Relaxed structures: Im-3m Na(110) on P213 CoSi(100)

6 cells of Na(110) on 4 of CoSi(100), with [1-10] along [011]; the film is strained by +4.6% and −1.4% in the plane and −0.1% along its normal. The learned potential PET-MAD placed the film on the substrate, for up to three pairs of terminations. DFT then relaxed up to 6 Å on each side of the interface, with the rest of the substrate held and the rest of the film rigid, and the same atoms of each slab alone.

The interface (Co48Na24Si48), relaxed in r2SCAN+rVV10:
120
Lattice="4.3759 4.3759 0 -8.7518 8.7518 0 0 0 35.84" pbc="T T F"
Si -1.705 2.561 6.501
Si -6.081 6.937 6.501
Si -1.705 6.937 6.501
Si -6.081 11.313 6.501
Co 0.473 1.757 6.568
Co -3.902 6.132 6.568
Co 0.473 6.132 6.568
Co -3.902 10.508 6.568
Si 0.418 3.941 7.144
Si -3.958 8.317 7.144
Si 0.418 8.317 7.144
Si -3.958 12.693 7.144
Co -1.732 4.793 7.377
Co 2.644 4.793 7.377
Co -6.108 9.169 7.377
Co -1.732 9.169 7.377
Si -0.408 1.772 8.643
Si -4.784 6.148 8.643
Si -0.408 6.148 8.643
Si -4.784 10.524 8.643
Co -2.637 2.651 8.656
Co 1.739 2.651 8.656
Co -7.013 7.027 8.656
Co -2.637 7.027 8.656
Co -0.46 3.902 9.537
Si -2.607 4.781 9.457
Si 1.769 4.781 9.457
Co -4.836 8.278 9.537
Co -0.46 8.278 9.537
Si -6.983 9.157 9.457
Si -2.607 9.157 9.457
Co -4.836 12.654 9.537
Co 0.455 1.722 10.789
Si -1.78 2.591 10.83
Co -3.921 6.098 10.789
Co 0.455 6.098 10.789
Si -6.156 6.967 10.83
Si -1.78 6.967 10.83
Co -3.92 10.474 10.789
Si -6.156 11.343 10.83
Si -3.966 3.966 11.644
Si 0.41 3.966 11.644
Si -8.342 8.342 11.644
Si -3.966 8.342 11.644
Co -1.732 4.832 11.69
Co 2.644 4.832 11.69
Co -6.108 9.207 11.69
Co -1.732 9.207 11.69
Si -0.41 1.778 13.012
Co -2.644 2.644 12.967
Co 1.732 2.644 12.967
Si -4.786 6.154 13.012
Si -0.41 6.154 13.012
Co -7.019 7.019 12.967
Co -2.644 7.019 12.967
Si -4.786 10.53 13.012
Si -2.6 4.781 13.832
Si 1.775 4.782 13.826
Si -6.973 9.155 13.825
Si -2.595 9.155 13.829
Co -0.46 3.916 13.881
Co -4.826 8.293 13.878
Co -0.454 8.291 13.886
Co -4.83 12.669 13.874
Co 0.462 1.72 15.146
Si -1.779 2.598 15.218
Co -3.911 6.09 15.159
Co 0.459 6.095 15.157
Si -6.138 6.968 15.207
Si -1.771 6.97 15.223
Co -3.911 10.467 15.151
Si -6.142 11.344 15.201
Si 0.399 3.968 16.028
Co 2.618 4.832 16.042
Si -3.979 8.337 16.037
Co -6.124 9.215 16.038
Co -1.745 9.217 16.049
Si -3.979 12.715 16.021
Co -1.759 4.835 16.062
Si 0.4 8.342 16.053
Co 1.73 2.604 17.301
Co -2.669 6.98 17.33
Co 1.715 6.967 17.335
Co -2.652 11.37 17.3
Si -0.415 1.758 17.459
Si -0.436 6.126 17.534
Si -4.792 10.524 17.522
Si -4.808 6.134 17.583
Co -0.493 3.915 18.132
Co 3.883 3.958 18.145
Co -4.888 8.341 18.149
Si -2.672 4.722 18.234
Si 1.684 4.72 18.203
Co -0.513 8.305 18.155
Si -7.073 9.138 18.171
Si -2.68 9.144 18.166
Na -6.996 7.039 20.231
Na -6.281 11.196 20.234
Na -1.038 1.807 20.314
Na -3.224 7.362 20.328
Na -0.343 5.346 20.526
Na -4.162 4.241 20.832
Na -4.797 9.375 23.212
Na -8.449 8.703 23.3
Na 1.068 3.616 23.448
Na -5.579 5.812 23.548
Na -2.53 2.85 23.567
Na -1.871 6.512 23.564
Na -1.128 1.417 26.488
Na -4.045 4.335 26.488
Na -0.399 5.064 26.488
Na -6.962 7.252 26.488
Na -3.316 7.981 26.488
Na -6.233 10.898 26.488
Na -2.586 2.88 29.441
Na 1.06 3.609 29.441
Na -5.504 5.797 29.441
Na -1.857 6.527 29.441
Na -8.421 8.714 29.441
Na -4.774 9.444 29.441

The strained slab of Im-3m Na(110) alone (Na24), relaxed in r2SCAN+rVV10:
24
Lattice="4.3759 4.3759 0 -8.7518 8.7518 0 0 0 22.4" pbc="T T F"
Na -1.118 1.417 6.794
Na -4.044 4.325 6.795
Na -0.395 5.056 6.794
Na -6.955 7.24 6.786
Na -3.305 7.97 6.796
Na -6.229 10.892 6.779
Na -2.579 2.877 9.71
Na 1.075 3.599 9.704
Na -5.5 5.791 9.714
Na -1.851 6.515 9.718
Na -8.41 8.708 9.704
Na -4.78 9.44 9.706
Na -1.124 1.415 12.668
Na -4.042 4.332 12.668
Na -0.395 5.061 12.668
Na -6.959 7.249 12.668
Na -3.312 7.979 12.668
Na -6.229 10.896 12.668
Na -2.583 2.877 15.621
Na 1.064 3.607 15.621
Na -5.5 5.795 15.621
Na -1.853 6.524 15.621
Na -8.417 8.712 15.621
Na -4.771 9.441 15.621
